Relaxed surfaces of GaZn4Al5S12 (P1)

Miller indices refer to the conventional cell with roughly a = 8.4 Å, b = 8.4 Å, c = 8.4 Å, alpha = 107.5°, beta = 107.5°, gamma = 107.5°. A slab's termination, or an adsorbate's site, needn't be the most stable one. Unless it was free, the lattice is the bulk crystal's, which may come from another functional.

A (01-1) slab (10 Al, 2 Ga, 24 S and 8 Zn atoms), relaxed in r2SCAN with the first 16 atoms held:
44
Lattice="8.2782 0 0 -3.2416 8.5295 0 0 0 27.0123" pbc="T T F"
Al 0.812 1.048 11.193
S 0.103 3.191 11.212
S 0.949 6.739 11.751
S 4.888 1.955 12.299
Zn 2.509 8.337 12.293
Zn 6.624 3.392 12.764
S 5.743 5.522 12.838
S 1.597 0.694 13.309
Zn -0.765 6.976 13.271
Ga 3.031 3.121 13.703
S 3.412 7.785 14.402
Al -0.051 0.791 14.896
S -0.783 2.918 14.913
S 0.163 6.434 15.315
Al 1.742 7.877 15.908
S 4.191 1.541 15.954
S 0.891 3.571 7.653
Ga 7.174 0.166 7.858
S 1.645 7.198 8.149
S 5.877 2.282 8.454
Al 2.056 5.102 8.611
Al -0.772 3.635 9.125
S -1.567 5.84 9.181
S 2.436 0.869 9.629
Al 0.094 7.34 9.783
Zn 4.288 2.291 10.09
S 3.464 4.536 10.204
S 4.235 8.1 10.658
Al 5.101 5.986 10.773
S 5.001 5.08 16.403
Al 5.894 3.01 16.508
S 0.848 0.271 16.908
Zn -1.517 6.585 16.949
S 1.803 3.833 17.274
Al 2.474 1.701 17.526
S 2.684 7.44 17.919
Al 3.425 5.27 18.078
S 6.73 2.424 18.508
Zn -0.083 4.18 18.501
Zn 0.736 7.657 19.047
S -0.876 6.144 19.163
S 3.242 1.216 19.568
Zn 4.776 2.967 19.583
S 3.963 4.924 20.151

A (01-1) slab (20 Al, 4 Ga, 48 S and 16 Zn atoms), relaxed in r2SCAN with the first 32 atoms held:
88
Lattice="9.1247 0 0 -3.2429 15.4763 0 0 0 27.4069" pbc="T T F"
S 5.888 6.508 11.212
Al 3.632 6.607 11.193
S -0.296 14.246 11.212
Al -2.552 14.345 11.193
S -0.222 4.457 11.751
S 2.719 12.195 11.751
Zn 0.718 2.431 12.293
S 3.032 2.475 12.299
Zn 3.658 10.169 12.293
S 5.973 10.213 12.299
Zn 3.759 0.341 12.764
S 6.062 0.408 12.838
S -0.122 8.146 12.838
Zn 6.699 8.079 12.764
Zn 0.609 5.975 13.271
S 3.022 5.999 13.309
Zn 3.55 13.713 13.271
S 5.963 13.737 13.309
Ga 4.781 3.796 13.703
Ga -1.403 11.534 13.703
S -0.119 1.783 14.402
S 2.822 9.521 14.402
S 5.947 7.434 14.913
Al 3.698 7.505 14.896
Al -2.486 15.243 14.896
S -0.237 15.172 14.913
S -0.227 5.3 15.315
S 2.714 13.038 15.315
Al 0.56 3.311 15.908
Al 3.501 11.049 15.908
S 2.893 3.273 15.954
S 5.833 11.011 15.954
S 5.942 5.627 7.675
S -0.267 13.347 7.693
Ga 0.559 0.967 7.837
S -0.048 3.626 8.187
S 2.878 11.32 8.194
S 5.909 9.179 8.42
S 2.989 1.425 8.463
Al 6.975 4.031 8.633
Al 0.81 11.721 8.634
Al 6.583 7.242 9.085
Al 0.439 14.889 9.1
S -0.167 7.131 9.206
S 2.774 14.863 9.188
S 2.892 5.132 9.654
Al 3.572 12.732 9.733
S 5.824 12.874 9.681
Al 0.649 5.07 9.769
Zn 6.538 10.574 10.015
Zn 3.585 2.925 10.06
S 5.96 2.905 10.257
S -0.208 10.666 10.302
S -0.12 0.905 10.699
S 2.844 8.634 10.696
Al 6.719 0.844 10.75
Al 0.585 8.604 10.757
S 5.911 1.255 16.423
S -0.266 8.989 16.443
Al 3.644 1.163 16.459
Al 6.598 8.891 16.478
Zn 3.501 14.549 16.831
Zn 0.527 6.804 16.917
S 2.903 6.86 16.946
S 5.853 14.597 16.956
S 5.891 4.725 17.337
S -0.293 12.405 17.273
Al 3.641 4.83 17.5
Al -2.533 12.536 17.501
S 2.764 10.327 17.946
S -0.177 2.587 17.963
Al 6.676 2.71 17.988
Al 0.473 10.381 18.103
S 2.803 0.581 18.497
Zn 6.918 6.393 18.516
S 5.764 8.349 18.52
Zn 0.64 14.066 18.453
Zn 0.731 4.354 19.058
Zn 3.717 12.013 19.057
S 2.79 14.063 19.124
S -0.095 6.39 19.187
Zn 3.963 2.21 19.538
S 2.957 4.267 19.582
Zn 6.98 9.95 19.59
S 5.904 12.04 19.591
S 6.134 2.238 20.111
S -0.04 10.064 20.194
Ga 7.675 0.193 20.372

A (10-1) slab (10 Al, 2 Ga, 24 S and 8 Zn atoms), relaxed in r2SCAN with the first 17 atoms held:
44
Lattice="8.3989 0 0 3.4395 8.4516 0 0 0 26.8258" pbc="T T F"
Al 5.93 6.692 11.017
S 5.049 4.615 11.112
S 4.28 8.16 11.523
Al 1.744 1.771 11.712
Al 9.29 5.253 12.095
S 8.424 3.178 12.165
Zn 5.003 0.481 12.605
S 7.574 6.681 12.604
S 3.393 2.034 13.158
S 2.504 5.468 13.668
Zn 3.35 7.676 13.674
S 6.644 0.717 14.213
Ga 6.206 5.339 14.708
S 5.126 7.667 15.148
Zn 2.534 1.369 15.183
S 9.211 2.94 15.686
Al 10.183 4.975 15.759
S 5.214 1.119 7.076
Zn 5.503 3.359 7.432
S 3.956 4.917 7.443
Ga 7.555 0.531 8.136
S 7.626 3.463 8.319
Zn 8.251 5.508 8.916
Al 4.264 0.813 9.049
S 6.712 7.204 8.962
Al 3.423 4.414 9.48
S 2.56 2.257 9.604
S 10.164 5.876 10.11
S 5.95 0.912 10.53
Zn 6.755 3.095 10.476
Al 5.933 0.115 16.23
S 8.483 6.448 16.307
S 4.284 1.602 16.787
S 3.493 5.047 17.19
Zn 4.2 7.242 17.234
Al 8.316 2.49 17.732
S 7.519 0.357 17.823
S 6.735 3.925 18.217
Al 2.953 0.945 18.388
Al 7.712 5.889 18.499
S 5.93 7.337 18.927
Zn 2.132 4.724 18.98
S 1.625 2.432 19.325
S 9.258 6.176 20.004

A (010) slab (10 Al, 2 Ga, 24 S and 8 Zn atoms), relaxed in r2SCAN with the first 20 atoms held:
44
Lattice="8.2782 0 0 2.5195 7.9286 0 0 0 28.9195" pbc="T T F"
S 6.606 0.535 11.327
Al 4.984 7.13 11.582
S 8.985 3.28 11.961
S 3.404 5.865 12.494
S 3.344 0.668 13.082
Zn 9.993 7.27 13.174
Zn 1.587 2.092 13.731
S 8.218 6.047 14.214
Ga 6.273 2.747 14.457
S 8.129 0.938 14.706
Al 6.573 7.448 14.892
S 2.458 3.667 15.268
S 4.95 6.224 15.838
Al 9.143 5.085 16.037
S 4.839 1.13 16.31
Zn 3.234 7.728 16.526
S 7.433 3.824 16.987
Al 3.191 2.529 17.065
S 9.952 6.424 17.597
Al 5.747 5.241 17.707
S 2.499 2.667 6.956
S 4.926 0.15 7.935
Al 9.406 3.812 8.125
S 7.503 2.776 8.623
Al 3.423 1.574 8.675
S 9.944 5.722 9.044
S 1.717 0.349 9.748
Al 8.229 7.097 9.718
Zn 6.006 4.031 9.827
S 4.108 2.999 10.306
Al 8.342 1.707 10.498
Zn 2.451 4.479 10.947
S 6.725 5.855 10.925
S 1.633 1.308 18.125
Zn 8.207 7.809 18.201
S 4.103 3.937 18.578
Al 8.297 2.683 18.911
S 6.425 6.705 19.241
S 6.697 1.29 19.741
Zn 5.307 2.901 20.365
S 9.014 4.024 20.502
Ga 3.244 5.745 20.696
Zn 7.07 5.09 20.783
S 5.227 4.427 21.939
